Relaxed structures: Fm-3m Ir(111) on C2/m HgCdO2(100)

7 cells of Ir(111) on 2 of HgCdO2(100), with [12-3] along [010]; the film is strained by +4.1% and −3.4% in the plane and −0.1% along its normal. The learned potential PET-MAD placed the film on the substrate, for up to three pairs of terminations. DFT then relaxed up to 6 Å on each side of the interface, with the rest of the substrate held and the rest of the film rigid, and the same atoms of each slab alone.

The interface (Cd16Hg16Ir42O32), relaxed in r2SCAN+rVV10:
106
Lattice="-6.9265 0 0 -3.4633 -6.4658 0 0 0 48" pbc="T T F"
O -5.194 -2.866 6.72
O -1.731 -2.866 6.72
Hg -5.194 -0.978 7.244
Hg -1.73 -0.978 7.244
Cd -6.927 -4.098 7.352
Cd -3.464 -4.098 7.352
O -8.659 -5.544 7.796
O -5.196 -5.544 7.796
O -6.926 -3.753 9.597
O -3.463 -3.753 9.597
Cd -8.659 -5.135 10.131
Cd -5.196 -5.135 10.131
Hg -6.926 -1.891 10.209
Hg -3.463 -1.891 10.209
O -6.928 -0.023 10.803
O -3.465 -0.023 10.803
O -8.658 -4.577 12.372
O -5.195 -4.577 12.372
Cd -6.927 -5.94 13.057
Cd -3.463 -5.94 13.057
Hg -5.195 -2.707 13.057
Hg -1.732 -2.707 13.057
O -5.195 -0.837 13.743
O -1.732 -0.837 13.743
O -6.927 -5.329 15.286
O -3.463 -5.329 15.286
Hg -6.927 -3.459 15.971
Hg -3.463 -3.459 15.971
Cd -5.195 -0.226 15.971
Cd -1.732 -0.226 15.971
O -6.926 -1.589 16.657
O -3.463 -1.589 16.657
O -8.658 -6.081 18.2
O -5.195 -6.081 18.2
Hg -8.658 -4.211 18.885
Hg -5.195 -4.211 18.885
Cd -6.926 -0.978 18.885
Cd -3.463 -0.978 18.885
O -5.195 -2.341 19.571
O -1.732 -2.341 19.571
O -6.926 -0.366 21.114
O -3.463 -0.366 21.114
Hg -6.926 -4.962 21.799
Hg -3.463 -4.962 21.799
Cd -5.195 -1.73 21.799
Cd -1.732 -1.73 21.799
O -6.926 -3.093 22.485
O -3.463 -3.093 22.485
O -5.2 -1.154 24.031
O -1.742 -1.147 24.026
Hg -5.209 -5.766 24.732
Cd -3.462 -2.555 24.668
Cd -6.945 -2.518 24.68
Hg -8.659 -5.788 24.763
O -8.649 -3.927 25.439
O -5.219 -3.895 25.376
O -3.449 -1.98 26.84
O -6.987 -1.869 26.874
Cd -5.263 -3.119 27.536
Cd -8.642 -3.276 27.593
Hg -3.389 -0.136 27.562
Hg -0.055 -0.016 27.73
O -6.775 -4.708 28.256
O -3.608 -4.462 28.278
Ir -6.527 -5.034 30.295
Ir -3.975 -4.188 30.305
Ir -5.994 -2.295 30.341
Ir -3.526 -1.396 30.346
Ir -8.96 -6.087 30.386
Ir -8.46 -3.16 30.395
Ir -1.055 -0.494 30.368
Ir -3.552 -5.686 32.522
Ir -8.005 -4.751 32.499
Ir -5.521 -3.847 32.469
Ir -3.064 -2.927 32.515
Ir -5.021 -1.072 32.544
Ir -2.568 -0.104 32.49
Ir -7.504 -1.986 32.572
Ir -7.532 -6.281 34.719
Ir -5.063 -5.356 34.709
Ir -2.591 -4.433 34.715
Ir -7.044 -3.512 34.725
Ir -4.568 -2.588 34.715
Ir -2.095 -1.659 34.728
Ir -6.543 -0.74 34.726
Ir -9.041 -5.955 36.942
Ir -6.568 -5.032 36.942
Ir -4.094 -4.108 36.942
Ir -8.547 -3.184 36.942
Ir -6.073 -2.26 36.942
Ir -3.599 -1.337 36.942
Ir -1.125 -0.413 36.942
Ir -3.625 -5.631 39.134
Ir -8.078 -4.707 39.134
Ir -5.604 -3.784 39.134
Ir -3.13 -2.86 39.134
Ir -7.583 -1.936 39.134
Ir -5.109 -1.012 39.134
Ir -2.635 -0.089 39.134
Ir -7.612 -6.231 41.288
Ir -5.138 -5.307 41.288
Ir -2.664 -4.383 41.288
Ir -7.117 -3.459 41.288
Ir -4.643 -2.536 41.288
Ir -2.17 -1.612 41.288
Ir -6.622 -0.688 41.288

The strained slab of Fm-3m Ir(111) alone (Ir42), relaxed in r2SCAN+rVV10:
42
Lattice="-6.9265 0 0 -3.4633 -6.4658 0 0 0 24" pbc="T T F"
Ir -8.98 -6.041 6.533
Ir -6.507 -5.117 6.533
Ir -4.033 -4.194 6.533
Ir -8.486 -3.27 6.533
Ir -6.012 -2.346 6.533
Ir -3.538 -1.423 6.533
Ir -1.064 -0.499 6.533
Ir -3.567 -5.707 8.694
Ir -8.02 -4.783 8.694
Ir -5.546 -3.859 8.694
Ir -3.073 -2.936 8.694
Ir -7.525 -2.012 8.694
Ir -5.052 -1.088 8.694
Ir -2.578 -0.165 8.694
Ir -7.555 -6.306 10.891
Ir -5.081 -5.382 10.891
Ir -2.607 -4.458 10.891
Ir -7.06 -3.534 10.891
Ir -4.586 -2.611 10.891
Ir -2.112 -1.687 10.891
Ir -6.565 -0.763 10.891
Ir -9.055 -5.984 13.114
Ir -6.581 -5.061 13.114
Ir -4.107 -4.137 13.114
Ir -8.56 -3.213 13.114
Ir -6.086 -2.29 13.114
Ir -3.612 -1.366 13.114
Ir -1.139 -0.442 13.114
Ir -3.638 -5.66 15.306
Ir -8.091 -4.737 15.306
Ir -5.617 -3.813 15.306
Ir -3.143 -2.889 15.306
Ir -7.596 -1.966 15.306
Ir -5.122 -1.042 15.306
Ir -2.648 -0.118 15.306
Ir -7.625 -6.26 17.46
Ir -5.151 -5.336 17.46
Ir -2.678 -4.412 17.46
Ir -7.13 -3.489 17.46
Ir -4.657 -2.565 17.46
Ir -2.183 -1.641 17.46
Ir -6.635 -0.718 17.46
